Relaxed structures from a DFT study of a regular Si-Si bond near the interface of SiO2 on Si(001) (model 2)

They can include metastable forms and reference structures, such as a clean host or a free molecule. Learned potentials proposed many of the starting structures, and made any amorphous part.

A periodic cell (H6O84Si167, charge +1, net moment 1 μB), relaxed in HSE06:
257
Lattice="12.1738 0 0 0 12.1738 0 0.0833 -0.0539 29.9199" pbc="T T T"
H 12.095 8.19 0.083
Si 9.038 6.952 0.237
Si 6.992 10.746 0.563
Si 4.105 5.281 0.704
O 7.834 7.931 0.724
Si 0.948 0.39 0.774
O 8.601 5.575 0.961
Si 10.04 3.013 1.105
O 3.922 6.83 1.122
Si 11.142 7.762 1.119
H 3.524 1.246 1.212
Si 12.172 4.106 1.245
O 2.056 11.436 1.18
Si 4.915 1.772 1.263
Si 10.909 11.638 1.254
O 3.002 9.126 1.939
Si 7.307 8.862 1.982
Si 6.154 0.067 2.245
Si 1.136 2.336 2.275
Si 8.736 4.602 2.267
Si 4.746 3.781 2.395
Si 9.933 1.15 2.49
Si 12.05 6.083 2.488
Si 3.557 7.679 2.464
Si 10.999 9.67 2.491
Si 2.521 10.589 2.494
Si 6.741 4.302 3.569
Si 5.596 8.041 3.564
Si 9.036 9.226 3.65
Si 7.941 0.685 3.658
Si 2.952 3.027 3.684
Si 1.796 6.701 3.728
Si 4.361 11.529 3.653
Si 10.275 5.484 3.848
Si 11.661 1.828 3.872
Si 0.639 10.247 3.857
Si 6.143 6.159 4.933
Si 3.685 1.204 5.001
Si 7.32 2.507 5.014
Si 2.4 4.862 5.067
Si 9.649 7.385 5.066
Si 4.954 9.76 5.065
Si 8.505 11.032 5.051
Si 10.989 3.676 5.165
Si 1.236 8.458 5.197
Si 0.058 12.138 5.151
Si 4.299 5.516 6.331
Si 1.901 0.606 6.441
Si 5.497 1.875 6.378
Si 9.129 3.072 6.442
Si 7.872 6.748 6.434
Si 3.116 9.133 6.437
Si 6.722 10.415 6.449
Si 10.347 11.585 6.434
Si 0.625 4.306 6.502
Si 11.51 7.927 6.455
Si 4.898 3.708 7.746
Si 6.119 0.075 7.782
Si 9.757 1.245 7.791
Si 1.259 2.444 7.797
Si 8.526 4.917 7.783
Si 12.158 6.13 7.836
Si 3.701 7.31 7.775
Si 7.301 8.579 7.797
Si 10.953 9.772 7.804
Si 2.497 10.967 7.798
Si 3.074 3.097 9.138
Si 6.715 4.303 9.147
Si 1.846 6.766 9.142
Si 0.633 10.386 9.135
Si 4.306 11.629 9.144
Si 7.948 0.662 9.159
Si 11.595 1.839 9.154
Si 10.338 5.514 9.178
Si 5.492 7.96 9.161
Si 9.127 9.177 9.156
Si 0.036 0.014 10.53
Si 3.685 1.27 10.509
Si 7.334 2.481 10.522
Si 10.967 3.67 10.504
Si 2.456 4.937 10.486
Si 6.144 6.146 10.509
Si 9.747 7.37 10.515
Si 1.238 8.591 10.525
Si 4.888 9.808 10.502
Si 8.55 11.009 10.52
Si 0.613 4.337 11.836
Si 4.305 5.535 11.825
Si 1.869 0.641 11.884
Si 5.507 1.864 11.876
Si 9.161 3.081 11.897
Si 7.958 6.776 11.904
Si 11.556 8.003 11.879
Si 3.058 9.248 11.873
Si 6.709 10.431 11.852
Si 10.384 11.574 11.905
Si 3.722 7.395 13.129
Si 9.75 1.221 13.237
Si 1.278 2.521 13.157
Si 4.954 3.729 13.193
Si 8.604 4.952 13.248
Si 12.154 6.173 13.193
Si 7.358 8.655 13.222
Si 6.041 0.019 13.258
Si 2.449 11.019 13.341
Si 10.989 9.777 13.353
Si 1.864 6.822 14.403
Si 11.628 1.912 14.481
Si 3.127 3.098 14.501
Si 5.523 8.022 14.505
Si 7.881 0.595 14.569
Si 6.779 4.339 14.578
Si 9.103 9.286 14.721
Si 4.272 11.585 14.745
Si 10.424 5.646 14.774
Si 0.619 10.439 14.758
Si 2.555 5.021 15.696
Si 6.256 6.257 15.841
Si 7.426 2.478 15.858
Si 11.03 3.667 15.92
Si 12.174 0.226 16.006
Si 3.689 1.357 15.981
Si 9.168 7.285 15.982
Si 1.319 8.503 15.991
Si 4.868 9.651 16.081
Si 8.459 11.085 16.142
O 7.718 6.796 16.562
Si 11.8 7.024 16.652
Si 4.194 6.079 17.041
Si 0.728 4.472 17.072
Si 10.106 0.318 17.187
Si 5.6 2.05 17.218
Si 9.354 2.619 17.212
Si 3.304 8.29 17.317
Si 1.824 0.922 17.361
O 10.307 7.588 17.444
Si 6.699 10.086 17.512
O 0.18 5.929 17.725
O 5.464 3.481 17.984
H 2.224 11.93 18.184
O 5.942 0.971 18.378
Si 1.591 2.97 18.598
O 10.514 9.938 18.627
O 9.073 3.311 18.684
Si 4.361 4.436 18.681
O 3.114 8.558 18.922
O 3.075 3.507 18.987
Si 10.211 8.411 18.967
Si 5.964 11.679 19.037
Si 10.628 11.476 19.183
Si 7.133 8.509 19.323
O 6.277 7.124 19.448
O 8.719 8.111 19.419
O 4.492 11.334 19.617
O 12.139 11.77 19.708
O 0.741 2.987 19.966
O 11.313 7.954 20.011
O 4.911 4.961 20.097
Si 8.995 3.101 20.291
O 6.996 11.671 20.281
O 9.624 11.658 20.44
Si 3.026 8.304 20.523
O 8.211 1.739 20.61
H 6.806 9.26 20.55
Si 5.459 6.37 20.652
O 2.339 0.031 20.819
O 10.482 2.947 20.864
O 1.58 7.706 20.902
Si 8.261 0.179 20.999
O 8.252 4.325 21.035
O 4.201 7.314 21.038
Si 3.647 11.253 20.99
Si 0.752 12.095 21.1
O 3.189 9.729 21.245
Si 12.014 2.75 21.275
Si 12.206 7.645 21.344
O 11.761 6.145 21.699
O 0.147 1.251 21.767
O 6.407 5.968 21.899
O 0.532 10.905 22.12
O 4.58 11.704 22.213
Si 7.327 4.693 22.326
H 8.194 -0.024 22.443
O 0.165 3.738 22.489
O 11.91 8.584 22.639
O 6.486 3.365 22.737
Si 11.999 5.226 22.998
Si 12.091 10.056 23.321
O 8.193 5.115 23.624
O 10.646 10.661 23.734
O 4.907 1.517 23.816
O 1.085 5.823 23.785
Si 4.555 12.121 23.773
O 10.745 5.309 23.989
Si 6.056 2.601 24.107
O 3.073 11.768 24.32
Si 9.399 4.75 24.646
O 0.958 10.156 24.573
O 5.663 11.349 24.64
O 7.322 1.851 24.803
O 9.569 3.143 24.767
O 8.17 10.603 24.784
O 3.191 5.197 25.037
O 5.557 6.337 24.964
O 6.293 8.849 24.982
Si 9.699 11.049 24.994
O 5.437 3.717 25.083
O 9.641 0.495 25.178
Si 1.615 5.411 25.242
Si 2.256 10.805 25.328
Si 8.822 1.877 25.435
Si 6.693 10.361 25.371
Si 4.704 5.076 25.506
O 0.935 3.994 25.677
Si 6.001 7.573 25.906
O 3.218 9.621 25.86
O 9.172 5.437 26.097
O 1.26 6.636 26.238
O 10.308 10.158 26.194
O 2.838 2.356 26.577
O 1.873 11.645 26.646
O 7.33 7.205 26.743
Si 1.336 2.898 26.813
O 0.368 1.577 26.875
O 4.811 7.894 26.949
O 8.748 2.167 27.018
O 6.641 10.537 26.996
H 3.577 2.612 27.136
O 4.706 5.14 27.12
Si 8.241 5.999 27.301
Si 3.676 8.982 27.283
O 11.982 8.513 27.526
Si 0.818 0.192 27.624
Si 1.052 7.441 27.628
Si 11.062 9.866 27.583
O 7.274 4.782 27.779
O 11.887 11.222 27.903
O 2.387 8.298 27.974
O 5.373 2.909 28.111
O 1.193 3.688 28.199
Si 5.735 4.495 28.168
O 5.465 0.289 28.297
O 4.363 10.072 28.276
Si 5.787 10.864 28.363
O 9.241 0.149 28.542
Si 8.841 1.713 28.551
O 9.099 6.583 28.55
O 0.867 6.28 28.757
O 9.92 9.773 28.75
O 1.328 0.63 29.108
Si 5.824 1.67 29.064
O 7.416 1.829 29.294
Si 1.291 4.805 29.338
O 9.831 2.651 29.42
O 5.457 5.133 29.614
Si 9.353 11.079 29.606
O 2.843 4.795 29.838

A periodic cell (H6O84Si167), relaxed in r2SCAN:
257
Lattice="12.1738 0 0 0 12.1738 0 0.0833 -0.0539 29.9199" pbc="T T T"
H 12.111 8.205 0.063
Si 9.055 6.959 0.213
Si 6.986 10.747 0.55
Si 4.106 5.276 0.686
O 7.845 7.938 0.693
Si 0.946 0.393 0.754
O 8.605 5.576 0.925
H 3.523 1.251 1.148
Si 10.045 3.013 1.083
O 3.89 6.829 1.085
Si 11.156 7.768 1.099
Si 4.911 1.777 1.234
Si 0.006 4.105 1.229
O 2.052 11.428 1.15
Si 10.902 11.643 1.226
O 2.996 9.125 1.912
Si 7.307 8.857 1.963
Si 6.143 0.071 2.23
Si 8.732 4.604 2.24
Si 1.136 2.334 2.267
Si 4.739 3.781 2.382
Si 3.548 7.675 2.442
Si 9.926 1.151 2.47
Si 12.055 6.084 2.47
Si 10.995 9.676 2.47
Si 2.514 10.589 2.476
Si 5.589 8.031 3.542
Si 7.935 0.685 3.644
Si 6.739 4.304 3.552
Si 9.033 9.224 3.635
Si 4.35 11.529 3.642
Si 2.949 3.027 3.679
Si 1.794 6.701 3.72
Si 10.271 5.484 3.829
Si 0.634 10.25 3.843
Si 11.654 1.826 3.862
Si 6.136 6.158 4.925
Si 3.679 1.203 4.998
Si 7.316 2.508 5.004
Si 4.946 9.753 5.048
Si 8.498 11.029 5.04
Si 2.394 4.863 5.064
Si 9.645 7.382 5.057
Si 0.052 12.138 5.146
Si 10.98 3.677 5.157
Si 1.228 8.462 5.187
Si 4.293 5.516 6.33
Si 1.894 0.606 6.442
Si 5.493 1.873 6.374
Si 9.121 3.073 6.441
Si 7.867 6.747 6.429
Si 3.107 9.133 6.431
Si 6.712 10.408 6.437
Si 10.339 11.585 6.431
Si 0.616 4.305 6.5
Si 11.505 7.927 6.453
Si 4.894 3.707 7.746
Si 6.109 0.065 7.776
Si 9.747 1.244 7.794
Si 1.25 2.444 7.8
Si 8.517 4.918 7.787
Si 12.15 6.13 7.838
Si 3.691 7.313 7.776
Si 7.294 8.578 7.798
Si 10.944 9.772 7.806
Si 2.491 10.967 7.801
Si 3.069 3.099 9.139
Si 1.838 6.768 9.15
Si 0.626 10.387 9.14
Si 7.934 0.653 9.158
Si 11.584 1.842 9.164
Si 6.704 4.306 9.156
Si 10.331 5.515 9.186
Si 5.484 7.959 9.164
Si 9.121 9.172 9.165
Si 4.299 11.627 9.153
Si 12.201 0.014 10.543
Si 3.676 1.274 10.518
Si 7.324 2.471 10.519
Si 10.954 3.671 10.518
Si 2.449 4.935 10.494
Si 6.137 6.154 10.525
Si 9.737 7.367 10.532
Si 1.226 8.594 10.537
Si 4.881 9.804 10.515
Si 8.546 11.008 10.531
Si 0.605 4.348 11.845
Si 4.292 5.542 11.842
Si 1.861 0.647 11.899
Si 5.498 1.873 11.887
Si 9.132 3.087 11.898
Si 7.955 6.751 11.924
Si 11.553 7.993 11.896
Si 3.048 9.247 11.889
Si 6.707 10.421 11.868
Si 10.38 11.569 11.928
Si 9.744 1.234 13.242
Si 1.265 2.53 13.173
Si 4.944 3.739 13.216
Si 12.142 6.167 13.221
Si 3.694 7.395 13.161
Si 7.361 8.643 13.239
Si 6.038 0.023 13.264
Si 8.643 4.947 13.282
Si 10.98 9.768 13.381
Si 2.439 11.023 13.357
Si 11.614 1.936 14.507
Si 3.112 3.113 14.523
Si 1.834 6.85 14.457
Si 5.514 8.02 14.514
Si 7.876 0.607 14.578
Si 6.78 4.364 14.578
Si 10.441 5.691 14.838
Si 9.098 9.267 14.76
Si 0.618 10.435 14.786
Si 4.272 11.592 14.757
Si 2.529 5.029 15.733
Si 7.423 2.499 15.857
Si 6.235 6.264 15.872
Si 12.168 0.234 16.014
Si 3.692 1.366 15.996
Si 11.03 3.698 15.953
Si 9.139 7.258 16.028
Si 1.291 8.528 16.082
Si 4.876 9.657 16.093
Si 8.465 11.096 16.147
O 7.663 6.831 16.632
Si 11.815 6.965 16.649
Si 0.717 4.494 17.141
Si 4.175 6.094 17.07
Si 10.098 0.336 17.203
Si 5.61 2.064 17.23
Si 9.348 2.635 17.218
Si 3.31 8.324 17.337
Si 1.826 0.917 17.37
O 10.29 7.561 17.468
Si 6.71 10.096 17.515
O 0.219 5.951 17.831
O 5.478 3.493 18.01
H 2.222 11.915 18.187
O 5.959 0.99 18.4
Si 1.601 2.957 18.621
O 10.516 9.938 18.624
O 9.047 3.32 18.699
Si 4.362 4.442 18.699
O 3.091 3.49 19.018
Si 10.21 8.405 18.956
O 3.159 8.609 18.951
Si 5.971 11.684 19.037
Si 10.626 11.474 19.181
Si 7.13 8.514 19.323
O 6.285 7.115 19.452
O 8.719 8.134 19.452
O 4.491 11.349 19.619
O 12.143 11.765 19.708
O 0.782 2.925 20.017
O 11.309 7.965 20.022
O 4.915 4.959 20.125
Si 8.996 3.099 20.301
O 6.995 11.673 20.295
Si 3.046 8.328 20.541
O 9.633 11.652 20.459
O 8.213 1.74 20.643
H 6.769 9.252 20.552
Si 5.464 6.376 20.66
O 2.338 0.042 20.842
O 10.492 2.943 20.862
O 1.595 7.728 20.912
Si 8.266 0.172 21.011
Si 3.655 11.27 20.996
O 8.265 4.329 21.059
O 4.213 7.325 21.062
Si 0.747 12.076 21.105
Si 12.015 2.713 21.297
Si 12.215 7.633 21.331
O 3.211 9.746 21.289
O 11.796 6.115 21.663
O 0.111 1.207 21.807
O 6.413 5.981 21.916
O 0.548 10.854 22.101
O 4.601 11.743 22.209
Si 7.323 4.697 22.334
H 8.197 -0.033 22.456
O 0.162 3.704 22.516
O 6.472 3.368 22.738
O 11.906 8.54 22.656
Si 12.009 5.212 22.977
Si 12.092 10.025 23.309
O 8.176 5.111 23.649
O 10.649 10.65 23.712
Si 4.55 -0.039 23.774
O 1.095 5.816 23.767
O 4.889 1.535 23.851
O 10.744 5.322 23.959
Si 6.063 2.602 24.113
O 3.062 11.761 24.3
Si 9.413 4.744 24.632
O 0.95 10.138 24.575
O 9.593 3.133 24.735
O 5.653 11.362 24.652
O 7.336 1.836 24.785
O 8.169 10.612 24.762
O 3.202 5.162 25.021
O 5.55 6.344 24.952
O 6.289 8.857 24.961
Si 9.704 11.042 24.973
O 5.478 3.722 25.114
O 9.662 0.489 25.173
Si 1.626 5.399 25.222
Si 2.259 10.788 25.312
Si 8.839 1.872 25.413
Si 6.695 10.368 25.358
Si 4.714 5.075 25.506
O 0.932 3.985 25.655
O 3.233 9.603 25.831
Si 6.012 7.578 25.889
O 9.206 5.417 26.095
O 1.287 6.63 26.222
O 10.303 10.138 26.172
O 2.849 2.357 26.561
O 1.892 11.622 26.644
O 7.357 7.206 26.703
O 0.377 1.56 26.835
Si 1.338 2.889 26.79
O 8.759 2.182 26.995
O 4.839 7.904 26.956
O 6.659 10.527 26.988
H 3.587 2.626 27.12
O 4.705 5.16 27.122
Si 8.262 5.999 27.279
Si 3.688 8.985 27.267
O 11.988 8.502 27.503
Si 0.824 0.181 27.602
Si 1.066 7.434 27.612
Si 11.062 9.853 27.562
O 7.285 4.79 27.764
O 11.885 11.216 27.877
O 2.398 8.3 27.963
O 5.386 2.92 28.088
O 1.175 3.672 28.178
Si 5.745 4.508 28.16
O 5.49 0.302 28.262
O 4.358 10.097 28.251
Si 5.795 10.87 28.348
O 9.232 0.14 28.5
Si 8.852 1.714 28.525
O 9.121 6.595 28.523
O 0.879 6.271 28.74
O 9.917 9.762 28.73
Si 5.839 1.682 29.046
O 1.33 0.634 29.083
O 7.433 1.85 29.28
Si 1.299 4.791 29.319
O 9.86 2.641 29.389
O 5.478 5.142 29.612
Si 9.347 11.076 29.58
O 2.866 4.768 29.783
